Relaxed surfaces of Hg2TaScO6 (R-3)

Miller indices refer to the conventional cell with roughly a = 5.5 Å, c = 14.1 Å. A slab's termination, or an adsorbate's site, needn't be the most stable one. Unless it was free, the lattice is the bulk crystal's, which may come from another functional.

A (10-14) slab (8 Hg, 24 O, 4 Sc and 4 Ta atoms), relaxed in r2SCAN+rVV10:
40
Lattice="5.52 0 0 0 7.9192 0 0 0 25.7659" pbc="T T F"
O 0.799 0.194 7.627
O 4.532 4.379 7.672
Hg 5.418 6.236 7.77
Hg 5.442 2.094 8.281
O 3.131 2.176 8.357
O 2.396 5.932 8.429
Sc 2.531 0.15 8.741
Ta 2.914 4.146 8.825
O 1.155 3.6 9.556
O 4.323 7.699 9.785
O 1.572 0.453 10.438
O 3.782 4.342 10.432
Ta 5.371 7.872 11.327
Sc 0.112 3.901 11.371
O 0.481 5.988 11.38
O 4.997 1.914 11.504
Hg 2.737 1.944 11.626
Hg 2.666 5.917 11.713
O 1.746 3.634 12.611
O 3.881 7.483 12.594
O 1.014 0.214 13.155
O 4.399 4.284 13.172
Hg 0.023 1.904 14.14
Hg 0.094 5.85 14.053
O 3.283 1.934 14.261
Ta 2.909 3.895 14.439
O 2.279 5.778 14.386
Sc 2.648 7.866 14.395
O 1.188 3.395 15.328
O 4.498 7.424 15.334
O 3.957 4.068 15.981
O 1.605 0.248 16.21
Ta 5.366 7.621 16.941
Sc 0.229 3.697 17.025
O 0.364 5.835 17.337
O 5.149 1.672 17.409
Hg 2.838 1.753 17.485
Hg 2.862 5.531 17.995
O 1.961 3.654 18.139
O 3.748 7.388 18.094

A (01-12) slab (6 Hg, 18 O, 3 Sc and 3 Ta atoms), relaxed in r2SCAN+rVV10:
30
Lattice="5.52 0 0 0 5.6783 0 0 0 26.8133" pbc="T T F"
O 3.478 3.22 7.531
Hg 5.356 2.599 7.795
O 1.338 1.664 8.818
O 1.42 4.435 9.018
Ta 2.722 3.121 9.309
Sc 0.056 0.141 9.638
O 3.972 1.465 9.788
O 4.223 4.268 9.966
O 2.19 2.978 11.333
Hg 2.874 0.362 11.365
Hg 0.01 3.12 11.431
O 0.642 0.23 11.516
O 4.443 1.935 13.009
O 3.948 4.854 12.968
Ta 0 0.312 13.407
Sc 2.76 3.151 13.407
O 1.572 1.449 13.845
O 1.077 4.367 13.804
O 4.878 0.395 15.297
Hg 2.646 0.262 15.448
Hg 5.51 3.183 15.382
O 3.33 3.325 15.481
O 1.297 2.035 16.847
O 1.548 4.837 17.025
Sc 5.464 0.483 17.175
Ta 2.798 3.182 17.504
O 4.1 1.868 17.795
O 4.182 4.639 17.996
Hg 0.164 3.703 19.018
O 2.042 3.083 19.282

A (10-14) slab (12 Hg, 36 O, 6 Sc and 6 Ta atoms), relaxed in r2SCAN+rVV10 with the first 22 atoms held:
60
Lattice="5.52 0 0 0 7.9192 0 0 0 31.4398" pbc="T T F"
O 1.698 3.534 12.642
O 1.062 0.313 13.124
O 4.362 4.288 13.197
Hg 0 1.845 14.333
O 3.3 1.928 14.314
Ta 2.76 3.848 14.301
O 2.22 5.768 14.289
Hg 0 5.851 14.27
Sc 2.76 7.807 14.301
O 1.158 3.408 15.405
O 4.458 7.382 15.479
O 1.602 0.216 16.034
O 3.822 4.161 15.961
O 4.98 1.696 17.126
Hg 2.76 1.779 17.107
Sc 0 3.736 17.138
Ta 0 7.695 17.138
Hg 2.76 5.692 17.17
O 0.54 5.775 17.151
O 3.918 7.255 18.242
O 1.698 3.31 18.316
O 1.062 0.09 18.798
O 0.823 0.193 7.643
O 4.55 4.387 7.721
Hg 5.435 6.242 7.804
Hg 5.479 2.081 8.365
O 3.156 2.171 8.384
O 2.4 5.918 8.435
Sc 2.579 0.13 8.727
Ta 2.924 4.136 8.845
O 1.171 3.592 9.609
O 4.344 7.677 9.83
O 1.597 0.435 10.409
O 3.77 4.357 10.465
Sc 0.066 3.917 11.428
O 0.513 5.978 11.418
Ta 5.434 7.886 11.368
O 4.982 1.919 11.467
Hg 2.772 1.914 11.574
Hg 2.665 5.975 11.66
O 3.948 7.453 12.61
O 4.332 4.09 18.83
Hg 0.095 5.568 19.78
Hg 5.508 1.71 19.865
O 3.298 1.705 19.973
O 2.247 5.565 20.022
Sc 2.694 7.626 20.012
Ta 2.846 3.657 20.072
O 1.163 3.189 21.03
O 4.51 7.186 20.975
O 3.936 3.866 21.61
O 1.589 0.032 21.831
Ta 5.356 7.407 22.595
Sc 0.181 3.494 22.713
O 0.36 5.625 23.005
Hg 2.801 1.543 23.074
O 5.124 1.453 23.055
Hg 2.845 5.301 23.635
O 3.73 7.156 23.719
O 1.937 3.43 23.797
